Relaxed crystal structures

SmI3·9H2O (Pmmn), relaxed in HSE06+D3:
{"group": "Pmmn", "origin": 2, "cell": {"a": 7.841, "b": 11.423, "c": 8.833}, "sites": [["Sm", "2a", 0.25, 0.25, 0.1606], ["O", "2a", 0.25, 0.25, 0.8804], ["O", "4e", 0.25, 0.0604, 0.2931], ["O", "4f", 0.0396, 0.25, 0.3681], ["O", "8g", 0.0327, 0.1196, 0.0585], ["H", "4e", 0.25, 0.0505, 0.4026], ["H", "4e", 0.25, 0.1816, 0.8151], ["H", "4e", 0.25, 0.5182, 0.2524], ["H", "8g", 0.0332, 0.6823, 0.6173], ["H", "8g", 0.0421, 0.5769, 0.8732], ["H", "8g", 0.0394, 0.6471, 0.0236], ["I", "2b", 0.25, 0.75, 0.2066], ["I", "4e", 0.25, 0.51, 0.6701]]}

Sm(OH)2Cl (Pnma), relaxed in HSE06+D3:
{"group": "Pnma", "cell": {"a": 12.449, "b": 3.737, "c": 6.166}, "sites": [["Sm", "4c", 0.0626, 0.25, 0.2479], ["O", "4c", 0.0448, 0.25, 0.6341], ["O", "4c", 0.4173, 0.25, 0.5002], ["H", "4c", 0.1146, 0.25, 0.7021], ["H", "4c", 0.346, 0.25, 0.4395], ["Cl", "4c", 0.2786, 0.25, 0.9146]]}

SmAlH6 (R-3m), relaxed in HSE06+D3:
{"group": "R-3m", "cell": {"a": 6.242, "c": 6.031}, "sites": [["Sm", "3a", 0, 0, 0], ["Al", "3b", 0, 0, 0.5], ["H", "18h", 0.121, 0.879, 0.6803]]}

Sm(OH)3 (P63/m), relaxed in HSE06+D3:
{"group": "P6_3/m", "cell": {"a": 6.299, "c": 3.626}, "sites": [["Sm", "2c", "1/3", "2/3", 0.25], ["O", "6h", 0.3912, 0.0823, 0.25], ["H", "6h", 0.2733, 0.1359, 0.25]]}

Sm(OH)2Br (P21/m), relaxed in HSE06+D3:
{"group": "P2_1/m", "cell": {"a": 6.14, "b": 3.82, "c": 6.943, "beta": 111.74}, "sites": [["Sm", "2e", 0.1949, 0.25, 0.3768], ["O", "2e", 0.0674, 0.25, 0.6594], ["O", "2e", 0.6029, 0.25, 0.4225], ["H", "2e", 0.1887, 0.25, 0.7957], ["H", "2e", 0.6138, 0.25, 0.2878], ["Br", "2e", 0.733, 0.25, 0.9415]]}

SmMg2H7 (P41212), relaxed in HSE06+D3:
{"group": "P4_12_12", "cell": {"a": 6.091, "c": 9.171}, "sites": [["Sm", "4a", 0.2274, 0.2274, 0], ["Mg", "8b", 0.0294, 0.7375, 0.9017], ["H", "4a", 0.7431, 0.7431, 0], ["H", "8b", 0.0339, 0.9617, 0.3777], ["H", "8b", 0.0622, 0.4221, 0.8239], ["H", "8b", 0.1594, 0.6889, 0.5017]]}

Sm2H4Se (R-3m), relaxed in HSE06+D3:
{"group": "R-3m", "cell": {"a": 3.807, "c": 21.497}, "sites": [["Sm", "6c", 0, 0, 0.2418], ["H", "6c", 0, 0, 0.1368], ["H", "6c", 0, 0, 0.4342], ["Se", "3a", 0, 0, 0]]}

SmPt3H3 (P63/mmc), relaxed in HSE06+D3:
{"group": "P6_3/mmc", "cell": {"a": 6.204, "c": 4.707}, "sites": [["Sm", "2c", "1/3", "2/3", 0.25], ["Pt", "6h", 0.8549, 0.7098, 0.25], ["H", "6h", 0.5548, 0.1096, 0.25]]}

SmPdH3 (Cmcm), relaxed in HSE06+D3:
{"group": "Cmcm", "cell": {"a": 3.76, "b": 11.588, "c": 4.753}, "sites": [["Sm", "4c", 0, 0.1415, 0.25], ["Pd", "4c", 0, 0.4225, 0.25], ["H", "4c", 0, 0.9309, 0.25], ["H", "8f", 0, 0.3087, 0.5116]]}

SmRuH4 (Cmcm), relaxed in HSE06+D3:
{"group": "Cmcm", "cell": {"a": 3.839, "b": 11.678, "c": 4.805}, "sites": [["Sm", "4c", 0, 0.3699, 0.25], ["Ru", "4c", 0, 0.0995, 0.25], ["H", "4a", 0, 0, 0], ["H", "4c", 0, 0.5982, 0.25], ["H", "8f", 0, 0.1975, 0.5029]]}

Sm2InH2 (I4/mmm), relaxed in HSE06+D3:
{"group": "I4/mmm", "cell": {"a": 3.863, "c": 11.872}, "sites": [["Sm", "4e", 0, 0, 0.3486], ["In", "2a", 0, 0, 0], ["H", "4d", 0, 0.5, 0.25]]}
